Relaxed crystal structures

Ta48S24Cl (P-1), no spin, relaxed in r2SCAN:
{"group": "P-1", "cell": {"a": 9.321, "b": 9.252, "c": 15.585, "alpha": 88.63, "beta": 90.58, "gamma": 105.34}, "sites": [["Cl", "1a", 0, 0, 0], ["Ta", "2i", 0.8208, 0.3219, 0.2541], ["Ta", "2i", 0.3188, 0.8223, 0.2567], ["Ta", "2i", 0.0608, 0.5836, 0.253], ["Ta", "2i", 0.5637, 0.0787, 0.2557], ["Ta", "2i", 0.3585, 0.5202, 0.2529], ["Ta", "2i", 0.8589, 0.0206, 0.2607], ["Ta", "2i", 0.2698, 0.1244, 0.261], ["Ta", "2i", 0.7577, 0.6188, 0.2512], ["Ta", "2i", 0.4001, 1.0043, 0.0982], ["Ta", "2i", 0.8958, 0.5093, 0.0979], ["Ta", "2i", 0.4006, 1.0002, 0.4128], ["Ta", "2i", 0.8992, 0.5001, 0.4093], ["Ta", "2i", 0.2418, 0.6666, 0.0964], ["Ta", "2i", 0.7445, 0.1572, 0.0978], ["Ta", "2i", 0.244, 0.6526, 0.4105], ["Ta", "2i", 0.7462, 0.1554, 0.4118], ["Ta", "2i", 0.5574, 0.3475, 0.1579], ["Ta", "2i", 0.0642, 0.8602, 0.1608], ["Ta", "2i", 0.557, 0.3445, 0.347], ["Ta", "2i", 0.0563, 0.8459, 0.3491], ["Ta", "2i", 0.0888, 0.3227, 0.1617], ["Ta", "2i", 0.5769, 0.8117, 0.1631], ["Ta", "2i", 0.0886, 0.3147, 0.3487], ["Ta", "2i", 0.587, 0.8123, 0.3501], ["S", "2i", 0.9622, 0.3097, 0.0128], ["S", "2i", 0.4578, 0.7923, 0.0013], ["S", "2i", 0.9647, 0.2886, 0.4997], ["S", "2i", 0.4617, 0.7827, 0.5009], ["S", "2i", 0.1961, 0.118, 0.1161], ["S", "2i", 0.672, 0.5999, 0.1003], ["S", "2i", 0.175, 0.0935, 0.4063], ["S", "2i", 0.6775, 0.5936, 0.4007], ["S", "2i", 0.3375, 0.4431, 0.1029], ["S", "2i", 0.8254, 0.9247, 0.1234], ["S", "2i", 0.3406, 0.4312, 0.4022], ["S", "2i", 0.8379, 0.9291, 0.4074]]}

Ta2S (Pbcm), relaxed in LDA:
{"group": "Pbcm", "cell": {"a": 7.289, "b": 5.519, "c": 15.011}, "sites": [["Ta", "4d", 0.0088, 0.1328, 0.25], ["Ta", "4d", 0.353, 0.8731, 0.25], ["Ta", "8e", 0.0962, 0.6051, 0.5896], ["Ta", "8e", 0.283, 0.1049, 0.6535], ["S", "4c", 0.1796, 0.25, 0], ["S", "8e", 0.4137, 0.732, 0.5965]]}
